Relaxed structures: Cm AlGa3N4(010) [wurtzite (11-20)] on I4/mmm Bi2O2Se(112)

2 cells of AlGa3N4(010) on 3 of Bi2O2Se(112), with [001] along [1-10]; the film is strained by +0.3% and −2.2% in the plane and +0.6% along its normal. The learned potential PET-MAD placed the film on the substrate, for up to three pairs of terminations. DFT then relaxed up to 6 Å on each side of the interface, with the rest of the substrate held and the rest of the film rigid, and the same atoms of each slab alone.

The interface (24 Al, 54 Bi, 72 Ga, 96 N, 54 O and 27 Se atoms), relaxed in r2SCAN+rVV10:
327
Lattice="5.4935 0 0 0 20.1024 0 0 0 53.76" pbc="T T F"
Bi 2.745 0.804 6.518
Bi 2.745 7.505 6.518
Bi 2.745 14.206 6.518
Se 5.486 2.231 6.879
O 1.435 5.794 6.856
O 4.054 5.794 6.855
Se 5.486 8.931 6.879
O 1.435 12.495 6.856
O 4.054 12.495 6.855
Se 5.486 15.632 6.879
O 1.435 19.196 6.856
O 4.054 19.196 6.855
Bi 2.744 4.15 7.49
Bi 2.744 10.851 7.49
Bi 2.744 17.552 7.49
Bi 5.492 6.309 8.441
Bi 5.492 13.01 8.441
Bi 5.492 19.71 8.441
Se 2.746 1.183 9.243
Se 2.746 7.884 9.243
Se 2.746 14.585 9.243
O 1.396 4.517 9.261
O 4.093 4.517 9.258
O 1.396 11.218 9.261
O 4.093 11.218 9.258
O 1.396 17.919 9.261
O 4.093 17.919 9.258
Bi 0.001 2.854 9.944
Bi 0.001 9.555 9.944
Bi 0.001 16.256 9.944
Bi 2.747 5.119 11.04
Bi 2.747 11.819 11.04
Bi 2.747 18.52 11.04
Se 0 0.055 11.775
O 1.373 3.405 11.775
O 4.12 3.405 11.775
Se 0 6.756 11.775
O 1.373 10.106 11.775
O 4.12 10.106 11.775
Se 0 13.456 11.775
O 1.373 16.807 11.775
O 4.12 16.807 11.775
Bi 2.747 1.692 12.511
Bi 2.747 8.393 12.511
Bi 2.747 15.093 12.511
Bi 0 3.993 13.545
Bi 0 10.693 13.545
Bi 0 17.394 13.545
O 1.373 2.279 14.281
O 4.12 2.279 14.281
Se 2.747 5.63 14.281
O 1.373 8.98 14.281
O 4.12 8.98 14.281
Se 2.747 12.33 14.281
O 1.373 15.681 14.281
O 4.12 15.681 14.281
Se 2.747 19.031 14.281
Bi 0 0.566 15.016
Bi 0 7.267 15.016
Bi 0 13.967 15.016
Bi 2.747 2.867 16.05
Bi 2.747 9.568 16.05
Bi 2.747 16.268 16.05
O 1.373 1.153 16.786
O 4.12 1.153 16.786
Se 0 4.504 16.786
O 1.373 7.854 16.786
O 4.12 7.854 16.786
Se 0 11.205 16.786
O 1.373 14.555 16.786
O 4.12 14.555 16.786
Se 0 17.905 16.786
Bi 2.747 6.141 17.522
Bi 2.747 12.842 17.522
Bi 2.747 19.542 17.522
Bi 0 1.741 18.556
Bi 0 8.441 18.556
Bi 0 15.142 18.556
O 1.373 0.027 19.291
O 4.12 0.027 19.291
Se 2.747 3.378 19.291
O 1.373 6.728 19.291
O 4.12 6.728 19.291
Se 2.747 10.079 19.291
O 1.373 13.429 19.291
O 4.12 13.429 19.291
Se 2.747 16.779 19.291
Bi 0 5.015 20.027
Bi 0 11.716 20.027
Bi 0 18.416 20.027
Bi 2.747 0.615 21.061
Bi 2.747 7.316 21.061
Bi 2.747 14.016 21.061
Se 0 2.252 21.797
O 1.373 5.602 21.797
O 4.12 5.602 21.797
Se 0 8.953 21.797
O 1.373 12.303 21.797
O 4.12 12.303 21.797
Se 0 15.653 21.797
O 1.373 19.004 21.797
O 4.12 19.004 21.797
Bi 2.83 17.345 22.537
Bi 2.862 3.866 22.57
Bi 2.622 10.59 22.579
Bi 0.022 6.13 23.526
Bi 5.481 12.832 23.519
Bi 0.011 19.526 23.623
Se 2.702 1.232 24.248
Se 2.891 7.775 24.246
Se 2.56 14.422 24.221
O 1.377 17.893 24.226
O 4.217 4.47 24.319
O 1.522 4.559 24.333
O 1.23 11.122 24.297
O 3.979 11.218 24.335
O 4.081 17.919 24.399
Bi 0.339 2.566 25.038
Bi 5.084 9.397 24.96
Bi 0.506 16.096 25.002
Bi 2.784 5.084 26.033
Bi 2.892 18.624 26.187
Bi 2.611 11.655 26.252
O 1.977 16.66 26.467
Se 0.066 0.067 26.58
O 3.801 9.937 26.604
O 1.599 3.341 26.667
Se 0.554 6.786 26.894
Se 4.606 13.552 27.217
Bi 2.526 1.861 27.916
O 4.018 3.247 28.027
Bi 2.525 8.457 27.959
O 1.595 10.332 27.962
O 3.92 17.586 28.021
Bi 3.03 15.639 28.17
N 1.08 2.678 29.636
Al 4.814 3.508 29.579
Ga 1.012 11.03 29.644
Ga 4.611 18.475 29.592
N 4.433 0.269 29.652
N 4.699 10.391 29.712
N 1.117 12.894 29.716
N 4.765 5.316 29.756
Ga 0.923 6.045 29.833
N 1.192 7.911 29.831
Al 4.895 13.46 29.785
N 4.631 15.301 29.818
N 0.935 17.94 29.812
Ga 0.635 0.869 30.014
Ga 4.936 8.612 29.986
Ga 0.8 16.13 29.982
N 3.877 2.842 31.207
Ga 2.006 3.384 31.213
N 1.997 5.317 31.247
N 1.851 0.247 31.326
Ga 3.667 0.899 31.279
Ga 3.837 5.897 31.27
N 3.821 7.844 31.332
N 1.976 10.341 31.269
Ga 3.796 10.983 31.265
N 3.873 12.91 31.292
Ga 1.993 13.433 31.278
N 1.912 15.371 31.342
N 3.679 17.901 31.276
Al 1.888 18.471 31.295
Al 2.056 8.486 31.386
Ga 3.728 15.988 31.387
N 1.033 2.832 32.847
Al 4.716 3.402 32.838
N 4.642 0.322 32.877
Ga 0.992 0.901 32.937
N 4.725 5.285 32.898
Ga 1.06 5.916 32.876
N 1.122 7.866 32.911
Ga 4.753 8.45 32.945
N 4.712 10.367 32.897
Ga 1.06 10.959 32.869
N 1.031 12.885 32.904
Al 4.726 13.454 32.896
N 4.69 15.339 32.926
Ga 1.011 15.994 32.948
N 1.04 17.93 32.925
Ga 4.665 18.493 32.853
N 1.946 0.27 34.483
Ga 3.773 0.915 34.483
N 3.837 2.856 34.458
Ga 1.961 3.407 34.461
N 1.965 5.332 34.472
Ga 3.808 5.904 34.471
N 3.768 7.84 34.486
Al 1.978 8.438 34.496
N 1.968 10.316 34.474
Ga 3.794 10.966 34.476
N 3.834 12.904 34.482
Ga 1.967 13.455 34.483
N 1.958 15.382 34.495
Ga 3.786 15.981 34.499
N 3.742 17.911 34.475
Al 1.946 18.488 34.48
N 4.704 0.308 36.067
Ga 1.049 0.892 36.067
N 1.006 2.827 36.067
Al 4.705 3.413 36.067
N 4.71 5.297 36.067
Ga 1.046 5.936 36.067
N 1.086 7.878 36.067
Ga 4.706 8.428 36.067
N 4.704 10.36 36.067
Ga 1.049 10.943 36.067
N 1.006 12.878 36.067
Al 4.705 13.464 36.067
N 4.71 15.348 36.067
Ga 1.046 15.988 36.067
N 1.086 17.93 36.067
Ga 4.706 18.479 36.067
N 1.963 0.272 37.657
Ga 3.792 0.911 37.657
N 3.833 2.853 37.657
Ga 1.959 3.402 37.657
N 1.957 5.334 37.657
Ga 3.796 5.918 37.657
N 3.752 7.852 37.657
Al 1.958 8.438 37.657
N 1.963 10.323 37.657
Ga 3.792 10.962 37.657
N 3.833 12.904 37.657
Ga 1.959 13.453 37.657
N 1.957 15.385 37.657
Ga 3.796 15.969 37.657
N 3.752 17.904 37.657
Al 1.958 18.489 37.657
N 4.704 0.308 39.247
Ga 1.049 0.892 39.248
N 1.006 2.827 39.247
Al 4.705 3.413 39.247
N 4.71 5.297 39.247
Ga 1.046 5.936 39.247
N 1.086 7.878 39.247
Ga 4.706 8.428 39.247
N 4.704 10.36 39.247
Ga 1.049 10.943 39.248
N 1.006 12.878 39.247
Al 4.705 13.464 39.247
N 4.71 15.348 39.247
Ga 1.046 15.988 39.247
N 1.086 17.93 39.247
Ga 4.706 18.479 39.247
N 1.963 0.272 40.838
Ga 3.792 0.911 40.837
N 3.833 2.853 40.838
Ga 1.959 3.402 40.837
N 1.957 5.334 40.837
Ga 3.796 5.918 40.838
N 3.752 7.852 40.838
Al 1.958 8.438 40.837
N 1.963 10.323 40.838
Ga 3.792 10.962 40.837
N 3.833 12.904 40.838
Ga 1.959 13.453 40.837
N 1.957 15.385 40.837
Ga 3.796 15.969 40.838
N 3.752 17.904 40.838
Al 1.958 18.489 40.837
N 4.704 0.308 42.428
Ga 1.049 0.892 42.428
N 1.006 2.827 42.428
Al 4.705 3.413 42.428
N 4.71 5.297 42.428
Ga 1.046 5.936 42.428
N 1.086 7.878 42.428
Ga 4.706 8.428 42.428
N 4.704 10.36 42.428
Ga 1.049 10.943 42.428
N 1.006 12.878 42.428
Al 4.705 13.464 42.428
N 4.71 15.348 42.428
Ga 1.046 15.988 42.428
N 1.086 17.93 42.428
Ga 4.706 18.479 42.428
N 1.951 0.273 44.025
Ga 3.782 0.912 43.997
N 3.835 2.857 44.01
Ga 1.964 3.41 43.992
N 1.944 5.341 44.031
Ga 3.788 5.924 43.996
N 3.763 7.857 44.017
Al 1.966 8.44 43.993
N 1.951 10.324 44.025
Ga 3.782 10.963 43.997
N 3.835 12.908 44.01
Ga 1.964 13.462 43.992
N 1.944 15.392 44.031
Ga 3.788 15.975 43.996
N 3.763 17.908 44.017
Al 1.966 18.491 43.993
N 4.701 0.305 45.609
N 1.004 2.826 45.602
Al 4.716 3.402 45.623
N 4.699 5.283 45.614
N 1.08 7.869 45.587
Ga 4.721 8.434 45.642
N 4.701 10.356 45.609
N 1.004 12.878 45.602
Al 4.716 13.453 45.623
N 4.699 15.334 45.614
N 1.08 17.92 45.587
Ga 4.721 18.485 45.642
Ga 1.03 0.893 45.655
Ga 1.019 5.935 45.656
Ga 1.03 10.944 45.655
Ga 1.019 15.986 45.656
Ga 3.591 1.008 46.991
Ga 2.123 3.536 46.976
Ga 3.612 6.031 46.99
Al 2.131 8.539 46.958
Ga 3.591 11.059 46.991
Ga 2.123 13.587 46.976
Ga 3.612 16.083 46.99
Al 2.131 18.59 46.958
N 3.817 2.816 47.137
N 3.817 12.868 47.137
N 1.93 0.239 47.209
N 1.909 5.336 47.248
N 3.774 7.836 47.186
N 1.93 10.29 47.209
N 1.909 15.387 47.248
N 3.774 17.887 47.186

The strained slab of Cm AlGa3N4(010) [wurtzite (11-20)] alone (24 Al, 72 Ga and 96 N atoms), relaxed in r2SCAN+rVV10:
192
Lattice="5.4935 0 0 0 20.1024 0 0 0 30.72" pbc="T T F"
N 4.662 0.307 6.563
N 1.032 2.801 6.63
N 4.686 5.256 6.604
N 4.662 10.358 6.563
N 1.032 12.852 6.63
N 4.686 15.307 6.604
N 1.059 7.84 6.679
N 1.059 17.891 6.679
Ga 0.878 0.991 6.808
Al 4.883 3.501 6.848
Ga 0.856 6.028 6.808
Ga 4.854 8.554 6.819
Ga 0.878 11.042 6.808
Al 4.883 13.552 6.848
Ga 0.856 16.079 6.808
Ga 4.854 18.605 6.819
N 1.961 0.251 8.2
Ga 3.773 0.9 8.156
N 3.83 2.834 8.229
Ga 1.979 3.4 8.172
N 1.959 5.32 8.201
Ga 3.783 5.908 8.154
N 3.749 7.839 8.209
Al 1.967 8.422 8.187
N 1.961 10.302 8.2
Ga 3.773 10.951 8.156
N 3.83 12.886 8.229
Ga 1.979 13.451 8.172
N 1.959 15.371 8.201
Ga 3.783 15.959 8.155
N 3.749 17.89 8.209
Al 1.967 18.473 8.187
N 4.694 0.308 9.786
Ga 1.044 0.89 9.812
N 1.021 2.822 9.801
Al 4.715 3.405 9.823
N 4.704 5.289 9.79
Ga 1.038 5.933 9.809
N 1.089 7.874 9.808
Ga 4.713 8.431 9.814
N 4.694 10.359 9.786
Ga 1.044 10.941 9.812
N 1.021 12.874 9.801
Al 4.715 13.456 9.823
N 4.704 15.34 9.79
Ga 1.038 15.984 9.809
N 1.089 17.925 9.808
Ga 4.713 18.483 9.814
N 1.967 0.26 11.386
Ga 3.792 0.905 11.381
N 3.828 2.846 11.394
Ga 1.961 3.405 11.385
N 1.962 5.33 11.386
Ga 3.8 5.911 11.378
N 3.758 7.844 11.387
Al 1.964 8.429 11.386
N 1.967 10.311 11.386
Ga 3.792 10.956 11.381
N 3.828 12.897 11.394
Ga 1.961 13.456 11.385
N 1.962 15.381 11.386
Ga 3.8 15.962 11.378
N 3.758 17.895 11.387
Al 1.964 18.48 11.386
N 4.706 0.304 12.972
Ga 1.052 0.887 12.973
N 1.009 2.822 12.973
Al 4.708 3.408 12.972
N 4.713 5.293 12.973
Ga 1.049 5.932 12.972
N 1.089 7.874 12.972
Ga 4.708 8.423 12.972
N 4.706 10.355 12.972
Ga 1.052 10.939 12.973
N 1.009 12.873 12.973
Al 4.708 13.459 12.972
N 4.713 15.344 12.973
Ga 1.049 15.983 12.972
N 1.089 17.925 12.972
Ga 4.708 18.474 12.972
N 1.966 0.267 14.563
Ga 3.795 0.906 14.563
N 3.836 2.848 14.563
Ga 1.962 3.397 14.562
N 1.96 5.329 14.562
Ga 3.799 5.913 14.563
N 3.755 7.848 14.563
Al 1.961 8.434 14.562
N 1.966 10.318 14.563
Ga 3.795 10.957 14.563
N 3.836 12.899 14.563
Ga 1.962 13.448 14.562
N 1.96 15.381 14.562
Ga 3.799 15.964 14.563
N 3.755 17.899 14.563
Al 1.961 18.485 14.562
N 4.706 0.304 16.153
Ga 1.052 0.887 16.153
N 1.009 2.822 16.153
Al 4.708 3.408 16.153
N 4.713 5.293 16.153
Ga 1.049 5.932 16.153
N 1.089 7.874 16.153
Ga 4.708 8.423 16.153
N 4.706 10.355 16.153
Ga 1.052 10.939 16.153
N 1.009 12.873 16.153
Al 4.708 13.459 16.153
N 4.713 15.344 16.153
Ga 1.049 15.983 16.153
N 1.089 17.925 16.153
Ga 4.708 18.474 16.153
N 1.966 0.267 17.743
Ga 3.795 0.906 17.743
N 3.836 2.848 17.743
Ga 1.962 3.397 17.743
N 1.96 5.329 17.743
Ga 3.799 5.913 17.743
N 3.755 7.848 17.743
Al 1.961 8.434 17.743
N 1.966 10.318 17.743
Ga 3.795 10.957 17.743
N 3.836 12.899 17.743
Ga 1.962 13.448 17.743
N 1.96 15.381 17.743
Ga 3.799 15.964 17.743
N 3.755 17.899 17.743
Al 1.961 18.485 17.743
N 4.706 0.304 19.333
Ga 1.052 0.887 19.333
N 1.009 2.822 19.333
Al 4.708 3.408 19.333
N 4.713 5.293 19.333
Ga 1.049 5.932 19.333
N 1.089 7.874 19.333
Ga 4.708 8.423 19.333
N 4.706 10.355 19.333
Ga 1.052 10.939 19.333
N 1.009 12.873 19.333
Al 4.708 13.459 19.333
N 4.713 15.344 19.333
Ga 1.049 15.983 19.333
N 1.089 17.925 19.333
Ga 4.708 18.474 19.333
N 1.954 0.268 20.93
Ga 3.785 0.907 20.902
N 3.838 2.852 20.915
Ga 1.967 3.406 20.897
N 1.947 5.336 20.936
Ga 3.791 5.919 20.902
N 3.766 7.852 20.923
Al 1.968 8.436 20.898
N 1.954 10.319 20.93
Ga 3.785 10.959 20.902
N 3.838 12.903 20.915
Ga 1.967 13.457 20.897
N 1.947 15.388 20.936
Ga 3.791 15.971 20.902
N 3.766 17.903 20.923
Al 1.968 18.487 20.898
N 4.704 0.3 22.515
N 1.007 2.822 22.508
Al 4.719 3.397 22.528
N 4.702 5.278 22.519
N 1.083 7.864 22.493
Ga 4.724 8.429 22.547
N 4.704 10.351 22.515
N 1.007 12.873 22.508
Al 4.719 13.448 22.528
N 4.702 15.329 22.519
N 1.083 17.915 22.493
Ga 4.724 18.48 22.547
Ga 1.032 0.889 22.561
Ga 1.022 5.931 22.561
Ga 1.032 10.94 22.561
Ga 1.022 15.982 22.561
Ga 3.594 1.003 23.896
Ga 2.126 3.531 23.881
Ga 3.615 6.027 23.896
Al 2.134 8.534 23.864
Ga 3.594 11.055 23.896
Ga 2.126 13.583 23.881
Ga 3.615 16.078 23.896
Al 2.134 18.585 23.864
N 3.82 2.812 24.042
N 3.82 12.863 24.042
N 1.933 0.234 24.115
N 3.777 7.832 24.092
N 1.933 10.285 24.115
N 3.777 17.883 24.092
N 1.912 5.331 24.153
N 1.912 15.382 24.153
